Relaxed surfaces of CdHgTe2 (R3m)

Miller indices refer to the conventional cell with roughly a = 4.6 Å, c = 22.7 Å. A slab's termination, or an adsorbate's site, needn't be the most stable one. Unless it was free, the lattice is the bulk crystal's, which may come from another functional.

A (11-20) slab (7 Cd, 7 Hg and 14 Te atoms), relaxed in r2SCAN:
28
Lattice="8.033 0 0 -2.6858 7.5837 0 0 0 28.3147" pbc="T T F"
Te 2.699 0.943 6.956
Te 5.417 4.716 6.991
Hg 3.013 3.583 7.797
Cd -2.373 7.361 7.805
Hg 3.879 0.067 9.338
Cd 6.606 3.851 9.394
Te 6.593 1.007 9.568
Te 1.255 4.8 9.576
Te 2.622 0.968 11.792
Te 5.322 4.779 11.8
Cd 7.961 0.04 11.873
Hg 2.643 3.81 11.886
Hg 3.923 0.05 14.157
Te 6.615 1.002 14.157
Cd 6.611 3.843 14.157
Te 1.266 4.782 14.157
Cd 7.961 0.04 16.442
Hg 2.643 3.81 16.429
Te 2.622 0.968 16.522
Te 5.322 4.779 16.515
Te 6.593 1.007 18.747
Te 1.255 4.8 18.738
Cd 6.606 3.851 18.921
Hg 3.879 0.067 18.977
Hg 3.013 3.583 20.518
Cd -2.373 7.361 20.51
Te 5.417 4.716 21.324
Te 2.699 0.943 21.359

A (01-18) slab (7 Cd, 7 Hg and 14 Te atoms), relaxed in r2SCAN with the first 12 atoms held:
28
Lattice="4.6449 0 0 0 13.1303 0 0 0 28.3131" pbc="T T F"
Te 2.322 4.922 11.844
Cd 0 6.553 11.83
Te 2.322 11.48 11.833
Hg 0 13.123 11.836
Cd 2.322 3.267 14.149
Te 0 1.636 14.164
Te 0 8.194 14.153
Hg 2.322 9.837 14.156
Te 2.322 4.907 16.473
Hg 0 6.55 16.475
Te 2.322 11.48 16.483
Cd 0 13.111 16.469
Te 2.322 4.824 6.987
Te 2.322 11.382 7.014
Hg 0 6.127 7.79
Cd 0 12.68 7.814
Hg 2.322 3.39 9.407
Cd 2.322 9.923 9.415
Te 0 1.709 9.562
Te 0 8.265 9.571
Te 0 1.692 18.737
Te 0 8.253 18.761
Hg 2.322 3.376 18.926
Cd 2.322 9.908 18.88
Cd 0 6.106 20.521
Hg 0 12.663 20.491
Te 2.322 4.812 21.336
Te 2.322 11.363 21.297

A (10-14) slab (10 Cd, 10 Hg and 20 Te atoms), relaxed in r2SCAN with the first 20 atoms held:
40
Lattice="9.2792 0 0 0 9.2898 0 0 0 30.7972" pbc="T T F"
Te 2.315 0 12.115
Te 6.965 0 12.108
Te 2.315 4.645 12.115
Te 6.965 4.645 12.108
Hg 4.64 0 13.755
Cd 9.273 0 13.759
Hg 4.64 4.645 13.755
Cd 9.273 4.645 13.759
Te 0.011 2.322 15.391
Te 4.64 2.322 15.398
Te 0.011 6.967 15.391
Te 4.64 6.967 15.398
Cd 2.319 2.322 17.042
Hg 6.965 2.322 17.038
Cd 2.319 6.967 17.042
Hg 6.965 6.967 17.038
Te 2.336 0 18.673
Te 6.965 0 18.681
Te 2.336 4.645 18.673
Te 6.965 4.645 18.681
Hg 9.263 0 8.597
Cd 4.641 4.645 8.675
Te 4.65 2.01 8.756
Te 9.274 2.627 8.754
Te 9.273 6.663 8.754
Te 4.648 7.28 8.757
Hg 2.33 2.317 10.448
Hg 2.328 6.972 10.448
Cd 6.955 2.318 10.456
Cd 6.954 6.972 10.456
Cd 4.643 4.649 20.338
Hg 0.015 4.657 20.346
Hg 0.015 9.28 20.347
Cd 4.643 9.284 20.338
Te 4.944 2.321 22.025
Te 8.971 2.323 22.036
Te 0.36 6.968 22.043
Te 4.368 6.967 22.027
Cd 7.003 6.967 22.108
Hg 2.318 2.322 22.195

A (01-15) slab (5 Cd, 5 Hg and 10 Te atoms), relaxed in r2SCAN with the first 8 atoms held:
20
Lattice="4.6449 0 0 2.3225 10.1136 0 0 0 28.3125" pbc="T T F"
Hg 4.645 1.057 11.713
Te 4.645 9.571 12.087
Cd 2.322 4.775 13.214
Te 4.645 3.19 13.602
Hg 4.645 8.504 14.724
Te 2.322 6.904 15.099
Cd 4.645 2.108 16.225
Te 2.322 0.524 16.613
Te 4.645 8.256 7.331
Cd 2.322 9.673 7.791
Te 4.645 2.114 8.914
Hg 2.322 3.606 9.297
Cd 4.645 7.579 10.085
Te 2.322 5.986 10.607
Te 4.645 4.363 17.92
Hg 2.322 6.063 17.993
Cd 4.645 9.519 19.333
Te 2.322 8.007 19.884
Hg 4.645 2.61 20.108
Te 2.322 1.58 21.189
